Relaxed structures from a DFT study of P substituting for Al at the Σ5 (210)[001] symmetric tilt grain boundary in L12 Al3Sc

They can include metastable forms and reference structures, such as a clean host or a free molecule. Learned potentials proposed many of the starting structures, and made any amorphous part.

A periodic cell (Al125PSc42), relaxed in r2SCAN with the first 24 atoms held:
168
Lattice="12.2598 0 0 0 9.1379 0 0 0 26.415" pbc="T T T"
Al 2.043 1.541 0.216
Al 6.13 1.541 0.216
Al 10.217 1.541 0.216
Sc 0 8.482 0.871
Sc 4.087 8.482 0.871
Sc 8.173 8.482 0.871
Al 2.043 4.019 1.262
Al 6.13 4.019 1.262
Al 10.217 4.019 1.262
Al 0 2.273 1.929
Al 4.087 2.273 1.929
Al 8.173 2.273 1.929
Al 0 6.841 24.487
Al 4.087 6.841 24.487
Al 8.173 6.841 24.487
Al 2.043 8.588 25.153
Al 6.13 8.588 25.153
Al 10.217 8.588 25.153
Sc 0 3.913 25.544
Sc 4.087 3.913 25.544
Sc 8.173 3.913 25.544
Al 2.043 6.11 26.199
Al 6.13 6.11 26.199
Al 10.217 6.11 26.199
Al 2.046 6.922 2.256
Al 6.13 6.922 2.259
Al 10.219 6.922 2.26
Al 2.043 0.464 2.864
Al 6.13 0.463 2.868
Al 10.216 0.463 2.867
Sc 0.001 5.025 2.98
Sc 4.086 5.025 2.979
Sc 8.173 5.024 2.981
Al 0.003 7.795 3.836
Al 4.084 7.796 3.836
Al 8.172 7.795 3.834
Al 2.042 3.196 3.886
Al 6.127 3.198 3.888
Al 10.215 3.197 3.888
Sc 0.001 1.386 4.756
Sc 4.084 1.387 4.756
Sc 8.171 1.383 4.761
Al 2.043 5.924 4.817
Al 6.129 5.925 4.821
Al 10.216 5.926 4.821
Al 4.085 4.108 5.713
Al 8.171 4.111 5.715
Al 12.258 4.108 5.713
Al 2.042 8.69 5.664
Al 6.125 8.687 5.665
Al 10.219 8.688 5.665
Al 2.042 2.272 6.619
Al 6.125 2.281 6.618
Al 10.22 2.28 6.618
Sc 0.003 6.854 6.616
Sc 4.082 6.854 6.616
Sc 8.172 6.859 6.608
Al 0.003 0.45 7.537
Al 4.083 0.449 7.538
Al 8.172 0.453 7.522
Al 2.043 5.014 7.549
Al 6.133 5.019 7.564
Al 10.212 5.019 7.563
Al 2.042 7.769 8.383
Al 6.117 7.79 8.415
Al 10.227 7.791 8.414
Sc 0.008 3.191 8.474
Sc 4.076 3.19 8.474
Sc 8.173 3.178 8.472
Al 6.108 1.359 9.347
Al 10.238 1.358 9.348
Al 4.091 5.897 9.338
Al 12.254 5.898 9.338
Al 2.043 1.354 9.351
Al 8.171 5.912 9.376
Al 2.041 4.126 10.315
Al 6.127 4.106 10.349
Al 10.215 4.106 10.35
Sc 0.095 8.607 10.342
Sc 3.989 8.607 10.341
Sc 8.171 8.686 10.262
Al 6.122 6.775 10.939
Al 10.218 6.776 10.939
P 2.041 6.719 10.962
Al 4.088 2.337 11.288
Al 8.171 2.314 11.293
Al 12.253 2.337 11.288
Al 6.11 0.593 11.947
Al 10.233 0.592 11.947
Al 2.041 0.729 12.004
Sc 8.173 5.235 12.325
Sc 0.054 5.317 12.288
Sc 4.03 5.317 12.289
Al 2.037 3.128 12.989
Al 6.112 3.064 12.995
Al 10.225 3.063 12.996
Al 2.042 7.641 13.299
Al 6.121 7.628 13.394
Al 10.226 7.627 13.393
Sc 4.088 0.654 14.091
Sc 8.173 0.672 14.075
Sc 12.256 0.653 14.092
Al 6.114 5.171 14.443
Al 10.232 5.171 14.443
Al 2.042 5.2 14.467
Al 0.009 6.9 15.104
Al 4.075 6.9 15.104
Al 8.172 6.89 15.112
Al 2.043 2.228 15.444
Al 6.13 2.225 15.453
Al 10.216 2.225 15.454
Al 2.044 8.691 16.039
Sc 8.173 4.133 16.149
Al 6.133 8.696 16.059
Al 10.217 8.696 16.058
Sc 0.003 4.132 16.152
Sc 4.083 4.131 16.153
Al 0.002 1.363 17.026
Al 4.084 1.363 17.025
Al 8.173 1.364 17.026
Al 2.044 5.957 17.082
Al 6.13 5.957 17.07
Al 10.219 5.956 17.07
Sc 0 7.77 17.939
Sc 4.086 7.771 17.938
Sc 8.173 7.769 17.937
Al 2.043 3.229 18.001
Al 6.13 3.231 18.001
Al 10.216 3.231 18.002
Al 2.043 0.469 18.839
Al 6.129 0.469 18.844
Al 10.217 0.469 18.844
Al 4.086 5.04 18.897
Al 8.172 5.04 18.895
Al 12.258 5.04 18.897
Sc 0 2.299 19.8
Sc 4.085 2.298 19.8
Sc 8.173 2.3 19.801
Al 2.042 6.868 19.801
Al 6.13 6.865 19.797
Al 10.216 6.865 19.797
Al -0.001 8.691 20.699
Al 4.087 8.691 20.698
Al 8.174 8.692 20.698
Al 2.042 4.128 20.753
Al 6.13 4.127 20.756
Al 10.216 4.127 20.756
Al 2.043 1.367 21.595
Al 6.129 1.366 21.594
Al 10.216 1.367 21.595
Sc -0.001 5.963 21.66
Sc 4.086 5.963 21.661
Sc 8.172 5.963 21.66
Al 2.041 7.775 22.527
Al 6.128 7.775 22.526
Al 10.215 7.775 22.526
Al -0.001 3.231 22.58
Al 4.086 3.231 22.58
Al 8.173 3.231 22.58
Sc 0 0.46 23.434
Sc 4.086 0.46 23.434
Sc 8.173 0.459 23.433
Al 6.128 5.032 23.548
Al 10.213 5.032 23.547
Al 2.04 5.034 23.55
Al 2.042 2.358 24.157
Al 6.13 2.357 24.157
Al 10.216 2.357 24.157

A periodic cell (Al125PSc42), relaxed in r2SCAN with the first 24 atoms held:
168
Lattice="12.2598 0 0 0 9.1379 0 0 0 26.415" pbc="T T T"
Al 2.043 1.541 0.216
Al 6.13 1.541 0.216
Al 10.217 1.541 0.216
Sc 0 8.482 0.871
Sc 4.087 8.482 0.871
Sc 8.173 8.482 0.871
Al 2.043 4.019 1.262
Al 6.13 4.019 1.262
Al 10.217 4.019 1.262
Al 0 2.273 1.929
Al 4.087 2.273 1.929
Al 8.173 2.273 1.929
Al 0 6.841 24.487
Al 4.087 6.841 24.487
Al 8.173 6.841 24.487
Al 2.043 8.588 25.153
Al 6.13 8.588 25.153
Al 10.217 8.588 25.153
Sc 0 3.913 25.544
Sc 4.087 3.913 25.544
Sc 8.173 3.913 25.544
Al 2.043 6.11 26.199
Al 6.13 6.11 26.199
Al 10.217 6.11 26.199
Al 2.045 6.924 2.258
Al 6.131 6.924 2.259
Al 10.218 6.924 2.259
Al 2.043 0.464 2.863
Al 6.132 0.462 2.866
Al 10.216 0.463 2.865
Sc 0 5.026 2.98
Sc 4.086 5.026 2.98
Sc 8.174 5.027 2.979
Al 0.001 7.795 3.834
Al 4.086 7.795 3.834
Al 8.173 7.795 3.836
Al 2.042 3.198 3.885
Al 6.129 3.199 3.888
Al 10.215 3.199 3.889
Sc 4.087 1.386 4.751
Sc 8.172 1.383 4.761
Sc 12.258 1.385 4.751
Al 2.043 5.929 4.82
Al 6.13 5.928 4.821
Al 10.216 5.928 4.821
Al 0.001 4.11 5.713
Al 4.083 4.11 5.713
Al 8.172 4.113 5.713
Al 2.042 8.694 5.67
Al 6.125 8.688 5.667
Al 10.22 8.688 5.667
Al 2.043 2.28 6.608
Al 6.128 2.284 6.612
Al 10.218 2.283 6.612
Sc 0.003 6.857 6.611
Sc 4.082 6.857 6.611
Sc 8.173 6.856 6.619
Al 0 0.455 7.526
Al 4.087 0.455 7.526
Al 8.174 0.46 7.523
Al 2.043 5.026 7.569
Al 6.128 5.026 7.565
Al 10.218 5.025 7.565
Al 2.043 7.792 8.422
Al 6.112 7.792 8.426
Al 10.233 7.793 8.426
Sc 0 3.183 8.464
Sc 4.086 3.182 8.464
Sc 8.173 3.195 8.463
Al 2.043 1.396 9.31
Al 6.124 1.369 9.332
Al 10.224 1.369 9.332
Al 4.095 5.923 9.38
Al 8.172 5.931 9.391
Al 12.25 5.923 9.381
Al 2.042 4.082 10.346
Al 6.131 4.123 10.35
Al 10.213 4.123 10.35
Sc 0.09 8.712 10.349
Sc 8.172 8.693 10.267
Sc 3.994 8.711 10.352
Al 2.041 6.682 10.934
Al 6.107 6.796 10.96
Al 10.236 6.796 10.961
Al 8.171 2.329 11.272
Al 4.119 2.37 11.263
Al 12.225 2.368 11.263
Al 6.118 0.607 11.95
Al 10.227 0.605 11.949
P 2.041 0.494 12.009
Sc 0.02 5.193 12.34
Sc 4.065 5.196 12.34
Sc 8.174 5.266 12.336
Al 2.041 2.971 12.964
Al 6.165 3.075 12.998
Al 10.173 3.074 12.999
Al 2.046 7.58 13.367
Al 6.113 7.642 13.409
Al 10.236 7.642 13.411
Sc 0.086 0.711 13.991
Sc 4.002 0.711 13.992
Sc 8.174 0.697 14.065
Al 2.044 5.111 14.47
Al 6.118 5.174 14.459
Al 10.23 5.173 14.46
Al 0.025 6.895 15.108
Al 4.061 6.895 15.108
Al 8.174 6.901 15.116
Al 6.114 2.221 15.444
Al 10.235 2.223 15.444
Al 2.045 2.266 15.449
Al 2.046 8.703 16.03
Al 6.115 8.699 16.044
Al 10.238 8.7 16.044
Sc 8.173 4.13 16.14
Sc 4.093 4.139 16.178
Sc 12.255 4.139 16.178
Al 0.009 1.36 17.013
Al 4.079 1.359 17.012
Al 8.174 1.361 17.014
Al 2.045 5.967 17.07
Al 6.132 5.959 17.077
Al 10.218 5.959 17.077
Sc 0.004 7.77 17.941
Sc 4.084 7.771 17.94
Sc 8.174 7.771 17.936
Al 2.043 3.233 18.014
Al 6.133 3.226 18
Al 10.215 3.227 18
Al 2.044 0.469 18.848
Al 6.129 0.466 18.84
Al 10.219 0.466 18.84
Al -0.001 5.043 18.904
Al 4.087 5.043 18.904
Al 8.173 5.039 18.895
Sc 0 2.298 19.8
Sc 4.087 2.297 19.799
Sc 8.174 2.294 19.796
Al 2.043 6.868 19.8
Al 6.131 6.867 19.799
Al 10.216 6.867 19.799
Al 0.002 8.693 20.7
Al 4.086 8.693 20.699
Al 8.174 8.691 20.697
Al 2.043 4.126 20.761
Al 6.132 4.126 20.754
Al 10.215 4.126 20.754
Al 2.043 1.364 21.596
Al 6.13 1.365 21.594
Al 10.216 1.366 21.594
Sc 4.088 5.964 21.662
Sc 8.173 5.962 21.661
Sc 12.258 5.964 21.663
Al 2.042 7.776 22.527
Al 6.129 7.775 22.527
Al 10.214 7.775 22.526
Al 0 3.23 22.581
Al 4.086 3.23 22.581
Al 8.173 3.229 22.579
Sc -0.001 0.459 23.436
Sc 4.087 0.459 23.436
Sc 8.173 0.459 23.435
Al 2.041 5.031 23.549
Al 6.128 5.032 23.549
Al 10.213 5.032 23.548
Al 2.043 2.356 24.158
Al 6.13 2.357 24.157
Al 10.216 2.358 24.158

A periodic cell (Al125PSc42), relaxed in r2SCAN with the first 24 atoms held:
168
Lattice="12.2598 0 0 0 9.1379 0 0 0 26.415" pbc="T T T"
Al 2.043 1.541 0.216
Al 6.13 1.541 0.216
Al 10.217 1.541 0.216
Sc 0 8.482 0.871
Sc 4.087 8.482 0.871
Sc 8.173 8.482 0.871
Al 2.043 4.019 1.262
Al 6.13 4.019 1.262
Al 10.217 4.019 1.262
Al 0 2.273 1.929
Al 4.087 2.273 1.929
Al 8.173 2.273 1.929
Al 0 6.841 24.487
Al 4.087 6.841 24.487
Al 8.173 6.841 24.487
Al 2.043 8.588 25.153
Al 6.13 8.588 25.153
Al 10.217 8.588 25.153
Sc 0 3.913 25.544
Sc 4.087 3.913 25.544
Sc 8.173 3.913 25.544
Al 2.043 6.11 26.199
Al 6.13 6.11 26.199
Al 10.217 6.11 26.199
Al 2.044 6.944 2.253
Al 6.132 6.942 2.256
Al 10.217 6.942 2.256
Al 2.044 0.484 2.864
Al 6.131 0.481 2.864
Al 10.216 0.481 2.865
Sc 4.088 5.048 2.962
Sc 8.173 5.046 2.968
Sc 12.258 5.048 2.962
Al 0 7.822 3.83
Al 4.085 7.823 3.831
Al 8.173 7.819 3.832
Al 2.041 3.23 3.887
Al 6.129 3.225 3.884
Al 10.214 3.226 3.885
Sc 0 1.418 4.755
Sc 4.084 1.418 4.755
Sc 8.171 1.415 4.752
Al 2.043 5.965 4.804
Al 6.13 5.96 4.813
Al 10.215 5.96 4.813
Al 8.171 4.147 5.707
Al 4.09 4.153 5.696
Al 12.253 4.153 5.696
Al 2.042 8.732 5.661
Al 6.127 8.726 5.66
Al 10.217 8.727 5.66
Al 2.042 2.325 6.614
Al 6.131 2.323 6.61
Al 10.212 2.323 6.61
Sc 0.001 6.907 6.603
Sc 4.082 6.909 6.604
Sc 8.172 6.903 6.607
Al 0.005 0.512 7.535
Al 4.077 0.512 7.536
Al 8.172 0.505 7.513
Al 2.042 5.081 7.506
Al 6.133 5.076 7.555
Al 10.211 5.076 7.554
Sc 4.097 3.244 8.441
Sc 12.246 3.245 8.439
Al 2.04 7.877 8.42
Al 6.116 7.851 8.407
Al 10.225 7.852 8.407
Sc 8.171 3.229 8.471
Al 10.224 1.417 9.349
Al 6.119 1.417 9.35
Al 2.042 1.479 9.392
Al 4.088 5.992 9.369
Al 8.17 5.962 9.371
Al 12.254 5.992 9.368
Al 2.041 4.263 10.179
Sc 8.171 8.722 10.243
Al 6.124 4.17 10.346
Al 10.217 4.17 10.346
Sc 0.042 8.786 10.336
Sc 4.037 8.788 10.336
Al 6.128 6.842 10.939
Al 10.209 6.841 10.937
Al 2.039 6.855 10.912
Al 8.168 2.334 11.297
Al 4.091 2.404 11.286
Al 12.248 2.405 11.284
Al 6.135 0.583 11.984
Al 10.205 0.585 11.985
Al 2.04 0.898 12.225
Sc 4.093 5.325 12.328
Sc 8.171 5.289 12.34
Sc 12.246 5.328 12.327
P 2.033 3.483 12.454
Al 6.116 3.058 12.999
Al 10.214 3.06 12.998
Al 2.043 7.554 13.368
Al 6.166 7.569 13.42
Al 10.177 7.57 13.418
Sc 8.171 0.618 14.101
Sc 4.162 0.436 14.176
Sc 12.181 0.438 14.176
Al 2.041 4.918 14.421
Al 6.132 5.106 14.485
Al 10.212 5.106 14.485
Al 2.042 2.218 15.149
Al 0.013 6.772 15.121
Al 4.071 6.772 15.123
Al 8.171 6.819 15.155
Al 6.115 2.16 15.46
Al 10.231 2.161 15.459
Al 2.044 8.634 16.056
Al 6.142 8.618 16.086
Al 10.205 8.619 16.086
Sc 0.001 4.06 16.193
Sc 4.083 4.06 16.19
Sc 8.173 4.053 16.176
Al 0.048 1.313 17.008
Al 4.037 1.312 17.007
Al 8.173 1.304 17.041
Al 2.044 5.888 17.087
Al 6.133 5.893 17.096
Al 10.213 5.892 17.098
Sc 0.006 7.714 17.931
Sc 4.079 7.714 17.932
Al 2.042 3.144 17.977
Al 6.128 3.166 18.017
Al 10.217 3.166 18.017
Sc 8.173 7.715 17.962
Al 6.121 0.421 18.847
Al 10.226 0.421 18.847
Al 2.043 0.41 18.86
Al 0.002 4.992 18.918
Al 4.082 4.991 18.916
Al 8.172 4.99 18.909
Sc 0.004 2.253 19.802
Sc 4.081 2.253 19.802
Sc 8.173 2.256 19.814
Al 2.043 6.818 19.805
Al 6.123 6.823 19.809
Al 10.222 6.824 19.809
Al 0.003 8.65 20.699
Al 4.083 8.65 20.7
Al 8.173 8.656 20.703
Al 2.042 4.088 20.752
Al 6.125 4.089 20.765
Al 10.22 4.089 20.765
Al 2.043 1.339 21.597
Al 6.125 1.334 21.596
Al 10.219 1.335 21.596
Sc 0.001 5.932 21.673
Sc 4.084 5.93 21.672
Sc 8.172 5.932 21.664
Al 2.042 7.749 22.532
Al 6.127 7.748 22.533
Al 10.216 7.748 22.533
Al 0.001 3.206 22.582
Al 4.084 3.205 22.583
Al 8.172 3.207 22.585
Sc 0.001 0.443 23.431
Sc 4.085 0.442 23.431
Sc 8.173 0.442 23.43
Al 2.041 5.014 23.553
Al 6.127 5.013 23.553
Al 10.214 5.015 23.553
Al 2.043 2.341 24.159
Al 6.128 2.34 24.159
Al 10.217 2.341 24.158

A periodic cell (Al125PSc42), relaxed in r2SCAN with the first 24 atoms held:
168
Lattice="12.2598 0 0 0 9.1379 0 0 0 26.415" pbc="T T T"
Al 2.043 1.541 0.216
Al 6.13 1.541 0.216
Al 10.217 1.541 0.216
Sc 0 8.482 0.871
Sc 4.087 8.482 0.871
Sc 8.173 8.482 0.871
Al 2.043 4.019 1.262
Al 6.13 4.019 1.262
Al 10.217 4.019 1.262
Al 0 2.273 1.929
Al 4.087 2.273 1.929
Al 8.173 2.273 1.929
Al 0 6.841 24.487
Al 4.087 6.841 24.487
Al 8.173 6.841 24.487
Al 2.043 8.588 25.153
Al 6.13 8.588 25.153
Al 10.217 8.588 25.153
Sc 0 3.913 25.544
Sc 4.087 3.913 25.544
Sc 8.173 3.913 25.544
Al 2.043 6.11 26.199
Al 6.13 6.11 26.199
Al 10.217 6.11 26.199
Al 2.044 6.915 2.254
Al 6.133 6.916 2.255
Al 10.215 6.916 2.256
Al 2.044 0.452 2.847
Al 6.137 0.456 2.855
Al 10.211 0.456 2.855
Sc 4.088 5.018 2.978
Sc 8.173 5.018 2.981
Sc 12.258 5.019 2.979
Al -0.001 7.784 3.818
Al 4.087 7.784 3.817
Al 8.172 7.787 3.827
Al 2.042 3.189 3.865
Al 6.13 3.198 3.886
Al 10.212 3.199 3.886
Sc 4.091 1.378 4.721
Sc 8.171 1.386 4.747
Sc 12.253 1.379 4.721
Al 2.042 5.91 4.81
Al 6.132 5.915 4.817
Al 10.212 5.916 4.817
Al 2.043 8.673 5.617
Al 6.135 8.678 5.631
Al 10.208 8.678 5.632
Al 4.086 4.093 5.722
Al 8.171 4.111 5.72
Al 12.257 4.094 5.722
Al 2.043 2.243 6.534
Al 6.117 2.296 6.611
Al 10.227 2.296 6.611
Sc 4.087 6.843 6.59
Sc 12.257 6.842 6.591
Sc 8.171 6.857 6.612
Al 4.091 0.434 7.406
Al 12.253 0.434 7.407
Al 8.173 0.474 7.498
Al 2.043 5.005 7.561
Al 6.108 5.01 7.582
Al 10.236 5.01 7.583
Al 2.042 7.752 8.324
Al 6.112 7.796 8.392
Al 10.231 7.797 8.392
Sc 0.105 3.11 8.515
Sc 3.98 3.11 8.515
Sc 8.172 3.201 8.474
P 2.044 1.245 9.052
Al 6.121 1.406 9.323
Al 10.225 1.407 9.324
Al 0.009 5.944 9.386
Al 4.074 5.944 9.385
Al 8.171 5.939 9.396
Sc 8.17 8.715 10.22
Sc 0.088 8.819 10.15
Sc 3.995 8.819 10.151
Al 2.041 4.195 10.408
Al 6.11 4.151 10.355
Al 10.231 4.15 10.355
Al 6.094 6.853 10.949
Al 10.244 6.853 10.949
Al 2.041 6.873 10.958
Al 8.171 2.329 11.29
Al 4.099 2.368 11.349
Al 12.24 2.368 11.346
Al 2.041 0.627 11.95
Al 6.11 0.576 11.933
Al 10.233 0.576 11.933
Sc 8.173 5.277 12.344
Sc 0 5.31 12.375
Sc 4.085 5.306 12.375
Al 2.038 3.088 13.019
Al 6.131 3.063 12.999
Al 10.206 3.063 12.998
Al 6.136 7.633 13.439
Al 10.21 7.631 13.439
Al 2.043 7.653 13.446
Sc 0.001 0.695 14.082
Sc 4.083 0.696 14.083
Sc 8.172 0.701 14.07
Al 2.044 5.173 14.503
Al 6.134 5.156 14.486
Al 10.213 5.154 14.487
Al -0.001 6.903 15.15
Al 4.087 6.904 15.149
Al 8.172 6.897 15.144
Al 6.131 2.247 15.47
Al 10.217 2.248 15.469
Al 2.043 2.25 15.479
Al 2.045 8.708 16.088
Al 6.134 8.711 16.077
Al 10.217 8.712 16.078
Sc 0.001 4.145 16.195
Sc 4.086 4.145 16.195
Sc 8.173 4.144 16.203
Al 0 1.373 17.047
Al 4.086 1.373 17.047
Al 8.174 1.372 17.042
Al 2.044 5.968 17.113
Al 6.132 5.967 17.104
Al 10.217 5.967 17.104
Al 2.043 3.234 18.033
Al 6.13 3.236 18.031
Al 10.217 3.236 18.031
Sc 4.089 7.779 17.967
Sc 8.174 7.778 17.963
Sc 12.257 7.779 17.966
Al 2.043 0.476 18.867
Al 6.13 0.476 18.865
Al 10.216 0.476 18.865
Al 0 5.048 18.926
Al 4.085 5.048 18.926
Al 8.173 5.049 18.925
Sc 0 2.303 19.822
Sc 4.087 2.304 19.823
Sc 8.173 2.303 19.818
Al 2.042 6.872 19.822
Al 6.13 6.873 19.82
Al 10.216 6.873 19.82
Al 0 8.698 20.717
Al 4.087 8.698 20.717
Al 8.174 8.697 20.716
Al 2.043 4.131 20.775
Al 6.13 4.132 20.774
Al 10.216 4.131 20.774
Al 2.043 1.371 21.611
Al 6.131 1.371 21.61
Al 10.216 1.37 21.61
Sc 0 5.967 21.676
Sc 4.086 5.967 21.676
Sc 8.173 5.967 21.676
Al 2.042 7.78 22.538
Al 6.128 7.78 22.537
Al 10.215 7.78 22.537
Al -0.001 3.235 22.593
Al 4.087 3.234 22.593
Al 8.173 3.233 22.591
Sc 0 0.466 23.448
Sc 4.086 0.466 23.448
Sc 8.173 0.464 23.448
Al 2.041 5.036 23.559
Al 6.127 5.035 23.557
Al 10.214 5.035 23.556
Al 2.043 2.362 24.164
Al 6.13 2.362 24.164
Al 10.215 2.362 24.164

A periodic cell (Al125PSc42), relaxed in r2SCAN with the first 24 atoms held:
168
Lattice="12.2598 0 0 0 9.1379 0 0 0 26.415" pbc="T T T"
Al 2.043 1.541 0.216
Al 6.13 1.541 0.216
Al 10.217 1.541 0.216
Sc 0 8.482 0.871
Sc 4.087 8.482 0.871
Sc 8.173 8.482 0.871
Al 2.043 4.019 1.262
Al 6.13 4.019 1.262
Al 10.217 4.019 1.262
Al 0 2.273 1.929
Al 4.087 2.273 1.929
Al 8.173 2.273 1.929
Al 0 6.841 24.487
Al 4.087 6.841 24.487
Al 8.173 6.841 24.487
Al 2.043 8.588 25.153
Al 6.13 8.588 25.153
Al 10.217 8.588 25.153
Sc 0 3.913 25.544
Sc 4.087 3.913 25.544
Sc 8.173 3.913 25.544
Al 2.043 6.11 26.199
Al 6.13 6.11 26.199
Al 10.217 6.11 26.199
Al 2.046 6.935 2.252
Al 6.133 6.931 2.256
Al 10.218 6.931 2.256
Al 2.045 0.476 2.864
Al 6.132 0.473 2.864
Al 10.216 0.473 2.864
Sc 0 5.035 2.972
Sc 4.088 5.035 2.971
Sc 8.174 5.033 2.977
Al 0 7.81 3.824
Al 4.087 7.811 3.824
Al 8.174 7.807 3.83
Al 2.042 3.217 3.892
Al 6.129 3.214 3.89
Al 10.216 3.213 3.89
Sc 0.001 1.408 4.751
Sc 4.085 1.408 4.75
Sc 8.173 1.404 4.751
Al 6.132 5.938 4.814
Al 10.214 5.939 4.814
Al 2.045 5.95 4.797
Al 6.13 8.71 5.649
Al 10.215 8.711 5.649
Al 4.089 4.128 5.72
Al 8.172 4.127 5.716
Al 12.256 4.127 5.72
Al 2.043 8.716 5.653
Al 2.043 2.315 6.624
Al 6.117 2.317 6.621
Al 10.229 2.317 6.621
Sc 4.091 6.881 6.59
Sc 8.173 6.879 6.604
Sc 12.255 6.881 6.591
Al 4.094 0.492 7.501
Al 8.174 0.487 7.509
Al 12.254 0.491 7.502
Al 2.045 5.096 7.505
Al 6.118 5.031 7.565
Al 10.228 5.032 7.566
Al 2.043 7.826 8.364
Al 6.135 7.811 8.393
Al 10.211 7.811 8.394
Sc 0.077 3.241 8.541
Sc 4.009 3.241 8.543
Sc 8.174 3.203 8.474
Al 2.044 1.32 9.31
Al 6.126 1.396 9.333
Al 10.223 1.395 9.334
Al 0.005 5.994 9.334
Al 4.08 5.994 9.333
Al 8.173 5.927 9.379
P 2.043 4.443 10.182
Sc 4.099 8.698 10.226
Sc 8.171 8.688 10.241
Sc 12.248 8.698 10.227
Al 6.117 4.112 10.354
Al 10.228 4.113 10.353
Al 2.042 6.869 10.901
Al 6.119 6.782 10.952
Al 10.223 6.783 10.952
Al 4.097 2.268 11.327
Al 8.172 2.305 11.287
Al 12.248 2.267 11.326
Al 2.044 0.543 11.941
Al 6.131 0.568 11.955
Al 10.215 0.567 11.955
Sc 0.078 5.159 12.234
Sc 4.011 5.16 12.236
Sc 8.174 5.228 12.325
Al 2.042 2.979 13.014
Al 6.141 3.025 13.007
Al 10.199 3.025 13.006
Al 2.044 7.558 13.412
Al 6.128 7.599 13.419
Al 10.221 7.599 13.419
Sc 0.013 0.62 14.099
Sc 4.072 0.62 14.098
Sc 8.174 0.644 14.095
Al 6.105 5.132 14.445
Al 10.244 5.131 14.445
Al 2.043 5.097 14.451
Al 0.01 6.842 15.117
Al 4.076 6.842 15.116
Al 8.172 6.854 15.117
Al 2.043 2.186 15.473
Al 6.125 2.187 15.463
Al 10.224 2.188 15.463
Sc 8.174 4.095 16.145
Al 2.045 8.655 16.07
Al 6.131 8.658 16.067
Al 10.22 8.659 16.068
Sc 0 4.088 16.178
Sc 4.087 4.088 16.177
Al 0.001 1.324 17.041
Al 4.086 1.324 17.041
Al 8.174 1.33 17.035
Al 2.044 5.916 17.079
Al 6.132 5.919 17.073
Al 10.218 5.92 17.074
Sc 0.002 7.732 17.946
Sc 4.086 7.732 17.947
Sc 8.173 7.735 17.942
Al 2.044 3.196 18.018
Al 6.133 3.197 18.01
Al 10.214 3.197 18.011
Al 2.043 0.436 18.854
Al 6.131 0.438 18.85
Al 10.216 0.438 18.851
Al 4.087 5.009 18.909
Al 8.173 5.01 18.899
Al 12.258 5.01 18.909
Sc -0.001 2.272 19.81
Sc 4.088 2.271 19.809
Sc 8.173 2.272 19.809
Al 2.043 6.837 19.807
Al 6.131 6.838 19.804
Al 10.215 6.839 19.804
Al 0.001 8.668 20.703
Al 4.086 8.667 20.703
Al 8.174 8.667 20.702
Al 2.043 4.105 20.764
Al 6.13 4.105 20.761
Al 10.215 4.106 20.761
Al 2.043 1.347 21.6
Al 6.13 1.347 21.599
Al 10.216 1.347 21.599
Sc 4.087 5.944 21.666
Sc 8.173 5.944 21.666
Sc 12.258 5.944 21.667
Al 2.042 7.759 22.53
Al 6.129 7.759 22.53
Al 10.214 7.76 22.53
Al -0.001 3.216 22.585
Al 4.087 3.216 22.585
Al 8.173 3.216 22.584
Sc 0 0.449 23.434
Sc 4.087 0.449 23.435
Sc 8.173 0.449 23.433
Al 2.041 5.022 23.552
Al 6.127 5.022 23.553
Al 10.213 5.022 23.552
Al 2.042 2.349 24.16
Al 6.13 2.348 24.16
Al 10.216 2.348 24.16
